Relaxed structures from a DFT study of these cases:
- Br in place of one Ti atom in the top plane of the Ti(0001) surface
- Br in place of one Ti atom 2.2 Å below the Ti(0001) surface
- Br in place of one Ti atom 4.5 Å below the Ti(0001) surface

They can include metastable forms, forms that only their symmetry keeps from distorting, and reference structures, such as a clean host or a free molecule. Many lattices were held, and may come from another functional. Learned potentials proposed many of the starting structures, and made any amorphous part.

A slab (1 Br and 41 Ti atoms), relaxed in rev-vdW-DF2 with the first 14 atoms held:
42
Lattice="7.7096 0 0 -3.8548 6.6767 0 0 0 25" pbc="T T F"
Ti 6.058 0.318 5.5
Ti 1.101 1.272 5.5
Ti 3.855 2.225 5.5
Ti -1.101 3.179 5.5
Ti 1.652 4.133 5.5
Ti 4.405 5.087 5.5
Ti -0.551 6.041 5.5
Ti 4.406 0.636 7.805
Ti -0.551 1.59 7.805
Ti 2.203 2.543 7.805
Ti 4.956 3.497 7.805
Ti 0 4.451 7.805
Ti 2.753 5.405 7.805
Ti -2.203 6.359 7.805
Ti 6.054 0.292 10.143
Ti 1.112 1.275 10.137
Ti 3.863 2.219 10.136
Ti -1.11 3.182 10.129
Ti -0.562 6.043 10.139
Ti 1.671 4.135 10.152
Ti 4.387 5.102 10.157
Ti 4.427 0.663 12.43
Ti -0.555 1.559 12.388
Ti 2.197 2.538 12.436
Ti 4.907 3.524 12.414
Ti 0.027 4.448 12.401
Ti -2.209 6.346 12.435
Ti 2.746 5.411 12.556
Ti -1.167 3.167 14.635
Ti -0.497 6.043 14.724
Ti 6.031 0.334 14.794
Ti 1.055 1.319 14.782
Ti 3.789 2.201 14.828
Ti 1.654 4.113 14.792
Ti 4.413 5.097 14.83
Ti -0.106 4.38 16.844
Ti -0.57 1.647 16.87
Ti 4.985 3.409 16.91
Ti -2.098 6.446 16.901
Ti 4.399 0.557 17.009
Ti 2.192 2.579 17.034
Br 1.71 5.037 18.561

A slab (1 Br and 41 Ti atoms), relaxed in rev-vdW-DF2 with the first 14 atoms held:
42
Lattice="7.7096 0 0 -3.8548 6.6767 0 0 0 25" pbc="T T F"
Ti 6.058 0.318 5.5
Ti 1.101 1.272 5.5
Ti 3.855 2.225 5.5
Ti -1.101 3.179 5.5
Ti 1.652 4.133 5.5
Ti 4.405 5.087 5.5
Ti -0.551 6.041 5.5
Ti 4.406 0.636 7.805
Ti -0.551 1.59 7.805
Ti 2.203 2.543 7.805
Ti 4.956 3.497 7.805
Ti 0 4.451 7.805
Ti 2.753 5.405 7.805
Ti -2.203 6.359 7.805
Ti 1.105 1.279 10.133
Ti 3.862 2.215 10.134
Ti -1.099 3.177 10.131
Ti 1.675 4.143 10.15
Ti -0.562 6.044 10.138
Ti 6.056 0.291 10.156
Ti 4.39 5.102 10.154
Ti 4.423 0.644 12.428
Ti -0.564 1.554 12.408
Ti 2.181 2.546 12.418
Ti 4.94 3.532 12.409
Ti 0.031 4.456 12.397
Ti -2.201 6.348 12.439
Ti 2.764 5.401 12.571
Ti 3.846 2.273 14.73
Ti -1.111 3.151 14.671
Ti 6.047 0.316 14.829
Ti 1.1 1.242 14.767
Ti 1.656 4.106 14.796
Ti 4.44 5.091 14.838
Ti -0.546 6.048 14.763
Ti -0.056 4.447 16.835
Ti 4.341 0.7 16.927
Ti -0.487 1.652 16.897
Ti 2.243 2.484 16.945
Ti 5.025 3.457 16.95
Ti -2.163 6.377 17.046
Br 4.118 5.053 18.802

A slab (1 Br and 41 Ti atoms), relaxed in rev-vdW-DF2 with the first 14 atoms held:
42
Lattice="7.7096 0 0 -3.8548 6.6767 0 0 0 25" pbc="T T F"
Ti 6.058 0.318 5.5
Ti 1.101 1.272 5.5
Ti 3.855 2.225 5.5
Ti -1.101 3.179 5.5
Ti 1.652 4.133 5.5
Ti 4.405 5.087 5.5
Ti -0.551 6.041 5.5
Ti 4.406 0.636 7.805
Ti -0.551 1.59 7.805
Ti 2.203 2.543 7.805
Ti 4.956 3.497 7.805
Ti 0 4.451 7.805
Ti 2.753 5.405 7.805
Ti -2.203 6.359 7.805
Ti 1.108 1.278 10.148
Ti 3.854 2.224 10.129
Ti -1.094 3.164 10.127
Ti 1.679 4.139 10.149
Ti -0.573 6.038 10.139
Ti 6.056 0.294 10.155
Ti 4.394 5.113 10.153
Ti 4.419 0.654 12.404
Ti -0.562 1.551 12.428
Ti 2.183 2.55 12.446
Ti 4.947 3.538 12.39
Ti 0.048 4.443 12.389
Ti -2.218 6.34 12.457
Ti 2.744 5.377 12.56
Ti 3.868 2.262 14.719
Ti -1.134 3.214 14.654
Ti -0.524 6.022 14.71
Ti 6.059 0.292 14.793
Ti 1.121 1.265 14.804
Ti 1.646 4.095 14.869
Ti 4.35 5.077 14.852
Ti 4.354 0.641 16.875
Ti -0.55 1.695 16.895
Ti 4.999 3.417 16.897
Ti -0.078 4.434 16.875
Ti 2.277 2.379 17.039
Ti -2.108 6.325 16.987
Br 0.852 1.061 19.014

A slab (1 Br and 41 Ti atoms), relaxed in rev-vdW-DF2 with the first 14 atoms held:
42
Lattice="7.7096 0 0 -3.8548 6.6767 0 0 0 25" pbc="T T F"
Ti 6.058 0.318 5.5
Ti 1.101 1.272 5.5
Ti 3.855 2.225 5.5
Ti -1.101 3.179 5.5
Ti 1.652 4.133 5.5
Ti 4.405 5.087 5.5
Ti -0.551 6.041 5.5
Ti 4.406 0.636 7.805
Ti -0.551 1.59 7.805
Ti 2.203 2.543 7.805
Ti 4.956 3.497 7.805
Ti 0 4.451 7.805
Ti 2.753 5.405 7.805
Ti -2.203 6.359 7.805
Ti 6.087 0.335 10.125
Ti 1.101 1.263 10.098
Ti 4.365 5.03 10.124
Ti 3.89 2.234 10.153
Ti -1.081 3.246 10.219
Ti 1.585 4.158 10.161
Ti -0.503 6.01 10.212
Ti 2.179 2.568 12.328
Ti -2.282 6.347 12.317
Ti 4.456 0.711 12.391
Ti -0.545 1.581 12.397
Ti 2.787 5.411 12.39
Ti 4.922 3.49 12.513
Ti 0.007 4.489 12.746
Br -0.637 6.385 14.539
Ti 1.122 1.267 14.705
Ti 2.006 3.929 14.709
Ti 6.062 0.06 14.808
Ti -1.113 2.87 14.843
Ti 4.716 5.022 14.88
Ti 3.971 2.17 15.116
Ti 0.133 4.721 16.38
Ti -0.406 1.419 16.946
Ti 2.853 5.314 16.925
Ti -1.797 6.578 16.976
Ti 2.2 2.545 17.107
Ti 5.233 3.595 17.143
Ti 4.686 0.832 17.411

A slab (1 Br and 41 Ti atoms), relaxed in rev-vdW-DF2 with the first 14 atoms held:
42
Lattice="7.7096 0 0 -3.8548 6.6767 0 0 0 25" pbc="T T F"
Ti 6.058 0.318 5.5
Ti 1.101 1.272 5.5
Ti 3.855 2.225 5.5
Ti -1.101 3.179 5.5
Ti 1.652 4.133 5.5
Ti 4.405 5.087 5.5
Ti -0.551 6.041 5.5
Ti 4.406 0.636 7.805
Ti -0.551 1.59 7.805
Ti 2.203 2.543 7.805
Ti 4.956 3.497 7.805
Ti 0 4.451 7.805
Ti 2.753 5.405 7.805
Ti -2.203 6.359 7.805
Ti 6.12 0.33 10.142
Ti 1.098 1.27 10.132
Ti 3.82 2.233 10.125
Ti 4.386 5.075 10.118
Ti -1.053 3.16 10.209
Ti 1.607 4.169 10.171
Ti -0.55 5.973 10.185
Ti 4.516 0.693 12.31
Ti 2.114 2.587 12.404
Ti 4.951 3.51 12.365
Ti 2.786 5.345 12.446
Ti -2.239 6.392 12.356
Ti -0.498 1.507 12.508
Ti -0.008 4.504 12.643
Br -0.623 6.378 14.503
Ti 3.837 2.263 14.68
Ti 5.905 0.076 14.797
Ti -1.154 2.845 14.777
Ti 1.725 3.848 14.826
Ti 4.61 5.012 14.793
Ti 1.099 1.065 15.068
Ti -0.311 4.693 16.429
Ti 3.994 0.659 16.912
Ti 4.849 3.449 16.925
Ti 2.751 5.311 16.887
Ti -0.767 1.391 17.029
Ti 1.986 2.453 17.136
Ti -2.432 6.353 17.568

A slab (1 Br and 41 Ti atoms), relaxed in rev-vdW-DF2 with the first 14 atoms held:
42
Lattice="7.7096 0 0 -3.8548 6.6767 0 0 0 25" pbc="T T F"
Ti 6.058 0.318 5.5
Ti 1.101 1.272 5.5
Ti 3.855 2.225 5.5
Ti -1.101 3.179 5.5
Ti 1.652 4.133 5.5
Ti 4.405 5.087 5.5
Ti -0.551 6.041 5.5
Ti 4.406 0.636 7.805
Ti -0.551 1.59 7.805
Ti 2.203 2.543 7.805
Ti 4.956 3.497 7.805
Ti 0 4.451 7.805
Ti 2.753 5.405 7.805
Ti -2.203 6.359 7.805
Ti 6.046 0.294 10.118
Ti 1.128 1.273 10.118
Ti 3.825 2.234 10.112
Ti -1.116 3.203 10.116
Ti 1.674 4.156 10.111
Ti 4.413 5.056 10.113
Ti -0.55 6.041 10.123
Ti 4.33 0.67 12.437
Ti 0.073 4.5 12.438
Ti -2.191 6.271 12.437
Br -0.551 1.595 12.525
Ti 2.251 2.591 12.467
Ti 4.897 3.509 12.468
Ti 2.777 5.341 12.467
Ti -0.549 6.043 14.778
Ti 6.035 0.304 14.869
Ti 1.13 1.259 14.87
Ti 3.818 2.237 14.883
Ti -1.102 3.213 14.874
Ti 1.68 4.165 14.884
Ti 4.418 5.051 14.884
Ti 4.393 0.615 16.996
Ti -0.548 1.589 16.983
Ti 2.176 2.544 17.035
Ti 4.971 3.474 17.038
Ti -0.008 4.477 17
Ti 2.769 5.431 17.037
Ti -2.176 6.356 16.997
